Relaxed crystal structures

HfMnZn2 (I4/mmm), relaxed in r2SCAN:
{"group": "I4/mmm", "cell": {"a": 4.15, "c": 14.746}, "sites": [["Hf", "4e", 0, 0, 0.1267], ["Mn", "4c", 0, 0.5, 0], ["Zn", "4d", 0, 0.5, 0.25], ["Zn", "4e", 0, 0, 0.3709]]}

HfMnZn2 (P3m1), relaxed in r2SCAN:
{"group": "P3m1", "cell": {"a": 5.114, "c": 8.353}, "sites": [["Mn", "1b", "1/3", "2/3", 0.063], ["Hf", "1b", "1/3", "2/3", 0.4403], ["Hf", "1c", "2/3", "1/3", 0.5632], ["Hf", "1c", "2/3", "1/3", 0.9427], ["Mn", "1a", 0, 0, 0.0039], ["Mn", "1a", 0, 0, 0.4988], ["Zn", "3d", 0.8304, 0.1696, 0.2493], ["Zn", "3d", 0.1699, 0.8301, 0.7538]]}

Hf2MnZn3 (P63/mmc), relaxed in r2SCAN:
{"group": "P6_3/mmc", "cell": {"a": 5.17, "c": 8.418}, "sites": [["Hf", "4f", "1/3", "2/3", 0.0601], ["Mn", "2a", 0, 0, 0], ["Zn", "6h", 0.8306, 0.6612, 0.25]]}

HfMnZn2 (Fm-3m), relaxed in r2SCAN:
{"group": "Fm-3m", "cell": {"a": 6.318}, "sites": [["Hf", "4a", 0, 0, 0], ["Mn", "4b", 0.5, 0.5, 0.5], ["Zn", "8c", 0.25, 0.25, 0.25]]}

HfMnZn2 (R3m), relaxed in r2SCAN:
{"group": "R3m", "cell": {"a": 5.109, "c": 25.101}, "sites": [["Mn", "3a", 0, 0, 0], ["Mn", "3a", 0, 0, 0.5], ["Mn", "3a", 0, 0, 0.1853], ["Hf", "3a", 0, 0, 0.3113], ["Hf", "3a", 0, 0, 0.6861], ["Hf", "3a", 0, 0, 0.8139], ["Zn", "9b", 0.5002, 0.4998, 0.249], ["Zn", "9b", 0.4996, 0.5004, 0.7508]]}

Hf2MnZn3 (R-3m), relaxed in r2SCAN:
{"group": "R-3m", "cell": {"a": 5.169, "c": 25.229}, "sites": [["Hf", "6c", 0, 0, 0.1857], ["Hf", "6c", 0, 0, 0.3119], ["Mn", "3a", 0, 0, 0], ["Mn", "3b", 0, 0, 0.5], ["Zn", "18h", 0.1665, 0.8335, 0.5838]]}

HfMnZn2 (P-3m1), relaxed in r2SCAN:
{"group": "P-3m1", "cell": {"a": 5.139, "c": 16.672}, "sites": [["Mn", "1a", 0, 0, 0], ["Mn", "2d", "1/3", "2/3", 0.0285], ["Zn", "6i", 0.8287, 0.1713, 0.1221], ["Hf", "2d", "1/3", "2/3", 0.2165], ["Mn", "2c", 0, 0, 0.2462], ["Hf", "2d", "2/3", "1/3", 0.2787], ["Zn", "6i", 0.1691, 0.8309, 0.3731], ["Hf", "2d", "2/3", "1/3", 0.47], ["Mn", "1b", 0, 0, 0.5]]}

HfMnZn2 (Pmn21), relaxed in r2SCAN:
{"group": "Pmn2_1", "cell": {"a": 5.11, "b": 8.329, "c": 8.907}, "sites": [["Mn", "2a", 0, 0.8037, 0.3333], ["Hf", "2a", 0, 0.1847, 0.3357], ["Hf", "2a", 0, 0.3117, 0.6697], ["Hf", "2a", 0, 0.6913, 0.664], ["Mn", "2a", 0, 0.7519, -0.0029], ["Mn", "2a", 0, 0.2472, 0.0032], ["Zn", "2a", 0, 0.0042, 0.8312], ["Zn", "4b", 0.2545, -0.0028, 0.0866], ["Zn", "2a", 0, 0.5028, 0.1703], ["Zn", "4b", 0.255, 0.4988, 0.9151]]}

HfMnZn2 (Pmm2), relaxed in r2SCAN:
{"group": "Pmm2", "cell": {"a": 5.099, "b": 5.12, "c": 7.208}, "sites": [["Mn", "1a", 0, 0, 0], ["Hf", "1b", 0, 0.5, 0.2331], ["Hf", "1d", 0.5, 0.5, 0.4861], ["Hf", "1c", 0.5, 0, 0.754], ["Mn", "2h", 0.5, 0.2436, 0.1237], ["Zn", "2e", 0.2479, 0, 0.3741], ["Zn", "2g", 0, 0.2511, 0.6233], ["Zn", "2f", 0.2536, 0.5, 0.8714]]}

HfMnZn2 (P63mc), relaxed in r2SCAN:
{"group": "P6_3mc", "cell": {"a": 5.103, "c": 16.739}, "sites": [["Mn", "2b", "1/3", "2/3", 0.002], ["Hf", "2a", 0, 0, 0.9718], ["Mn", "2b", "2/3", "1/3", 0.0323], ["Zn", "6c", 0.1642, 0.8358, 0.1254], ["Hf", "2b", "2/3", "1/3", 0.2202], ["Mn", "2b", "1/3", "2/3", 0.251], ["Hf", "2a", 0, 0, 0.2814], ["Zn", "6c", 0.4992, 0.5008, 0.378]]}

HfMnZn2 (P21), relaxed in r2SCAN:
{"group": "P2_1", "cell": {"a": 7.261, "b": 7.228, "c": 7.239, "beta": 89.91}, "sites": [["Mn", "2a", 0.0031, 0, 0.7499], ["Hf", "2a", 0.5006, 0.496, 0.7494], ["Hf", "2a", 0.2467, 0.246, 0.0013], ["Hf", "2a", 0.751, 0.247, 0.503], ["Mn", "2a", 0.3751, 0.1228, 0.6252], ["Mn", "2a", 0.8738, 0.3731, 0.8745], ["Zn", "2a", 0.6241, 0.1218, 0.8763], ["Zn", "2a", 0.1256, 0.1228, 0.3768], ["Zn", "2a", 0.8761, 0.1237, 0.1246], ["Zn", "2a", 0.6253, 0.3724, 0.1274], ["Zn", "2a", 0.1245, 0.3702, 0.6263], ["Zn", "2a", 0.3742, 0.3736, 0.3753]]}

HfMnZn2 (R-3m), relaxed in r2SCAN:
{"group": "R-3m", "cell": {"a": 5.13, "c": 24.989}, "sites": [["Hf", "3a", 0, 0, 0], ["Hf", "6c", 0, 0, 0.1439], ["Mn", "3b", 0, 0, 0.5], ["Mn", "6c", 0, 0, 0.3331], ["Zn", "18h", 0.165, 0.835, 0.2489]]}

HfMnZn2 (R-3m), relaxed in r2SCAN:
{"group": "R-3m", "cell": {"a": 5.103, "c": 50.2}, "sites": [["Mn", "3a", 0, 0, 0], ["Mn", "3b", 0, 0, 0.5], ["Mn", "6c", 0, 0, 0.0828], ["Mn", "6c", 0, 0, 0.4061], ["Hf", "6c", 0, 0, 0.3437], ["Hf", "6c", 0, 0, 0.2406], ["Hf", "6c", 0, 0, 0.1767], ["Zn", "18h", 0.8307, 0.1693, 0.0418], ["Zn", "18h", 0.1675, 0.8325, 0.1242]]}

HfMnZn2 (P-6m2), relaxed in r2SCAN:
{"group": "P-6m2", "cell": {"a": 5.117, "c": 16.808}, "sites": [["Zn", "3j", 0.164, 0.836, 0], ["Mn", "2i", "2/3", "1/3", 0.0986], ["Mn", "2h", "1/3", "2/3", 0.1234], ["Hf", "2g", 0, 0, 0.1531], ["Zn", "6n", 0.5001, 0.4999, 0.2475], ["Hf", "2g", 0, 0, 0.3442], ["Mn", "2i", "2/3", "1/3", 0.3736], ["Hf", "2h", "1/3", "2/3", 0.4058], ["Zn", "3k", 0.8355, 0.1645, 0.5]]}

Hf4Mn3Zn6 (R-3m), relaxed in r2SCAN:
{"group": "R-3m", "cell": {"a": 5.065, "c": 28.351}, "sites": [["Mn", "3a", 0, 0, 0], ["Zn", "18h", 0.8344, 0.1656, 0.2573], ["Hf", "6c", 0, 0, 0.1666], ["Hf", "6c", 0, 0, 0.3502], ["Mn", "6c", 0, 0, 0.4543]]}

HfMnZn2 (P63/mmc), relaxed in r2SCAN:
{"group": "P6_3/mmc", "cell": {"a": 5.109, "c": 33.661}, "sites": [["Zn", "6g", 0.5, 0, 0], ["Mn", "4e", 0, 0, 0.0472], ["Mn", "4f", "1/3", "2/3", 0.062], ["Hf", "4f", "2/3", "1/3", 0.0762], ["Zn", "12k", 0.1662, 0.8338, 0.1236], ["Hf", "4f", "2/3", "1/3", 0.1722], ["Mn", "4e", 0, 0, 0.1866], ["Hf", "4f", "1/3", "2/3", 0.2024], ["Zn", "6h", 0.8312, 0.1688, 0.25]]}

HfMnZn2 (P21/m), relaxed in r2SCAN:
{"group": "P2_1/m", "cell": {"a": 8.99, "b": 8.519, "c": 9.816, "beta": 90.38}, "sites": [["Hf", "2e", 0.1531, 0.25, 0.1806], ["Hf", "2e", 0.3361, 0.25, 0.6808], ["Hf", "4f", 0.1696, 0.0556, 0.4565], ["Hf", "4f", 0.3299, 0.049, 0.9487], ["Mn", "2e", 0.9123, 0.25, 0.395], ["Mn", "2e", 0.9911, 0.25, 0.6311], ["Mn", "4f", 0.0801, -0.0012, 0.74], ["Mn", "4f", 0.3265, 0.6011, 0.6828], ["Zn", "2a", 0, 0, 0], ["Zn", "2d", 0.5, 0, 0.5], ["Zn", "2e", 0.0935, 0.25, 0.8867], ["Zn", "2e", 0.4078, 0.25, 0.3834], ["Zn", "2e", 0.5011, 0.25, 0.1318], ["Zn", "2e", 0.5896, 0.25, 0.8982], ["Zn", "2e", 0.6819, 0.25, 0.5745], ["Zn", "2e", 0.8258, 0.25, 0.1119], ["Zn", "4f", 0.1727, 0.5997, 0.1836], ["Zn", "4f", 0.4208, 0.5058, 0.2426]]}

HfMnZn2 (P21/m), no spin, relaxed in r2SCAN:
{"group": "P2_1/m", "cell": {"a": 8.704, "b": 8.381, "c": 9.672, "beta": 90.54}, "sites": [["Hf", "2e", 0.1426, 0.25, 0.1808], ["Hf", "2e", 0.3361, 0.25, 0.6786], ["Hf", "4f", 0.1625, 0.0519, 0.4583], ["Hf", "4f", 0.3253, 0.0445, 0.9465], ["Mn", "2e", 0.9145, 0.25, 0.3987], ["Mn", "2e", 0.9968, 0.25, 0.6199], ["Mn", "4f", 0.095, -0.0053, 0.7326], ["Mn", "4f", 0.3073, 0.5997, 0.6804], ["Zn", "2a", 0, 0, 0], ["Zn", "2d", 0.5, 0, 0.5], ["Zn", "2e", 0.0898, 0.25, 0.8764], ["Zn", "2e", 0.4141, 0.25, 0.3822], ["Zn", "2e", 0.5131, 0.25, 0.1366], ["Zn", "2e", 0.586, 0.25, 0.895], ["Zn", "2e", 0.6849, 0.25, 0.5716], ["Zn", "2e", 0.8268, 0.25, 0.1136], ["Zn", "4f", 0.167, 0.5994, 0.1927], ["Zn", "4f", 0.4255, 0.5033, 0.2442]]}
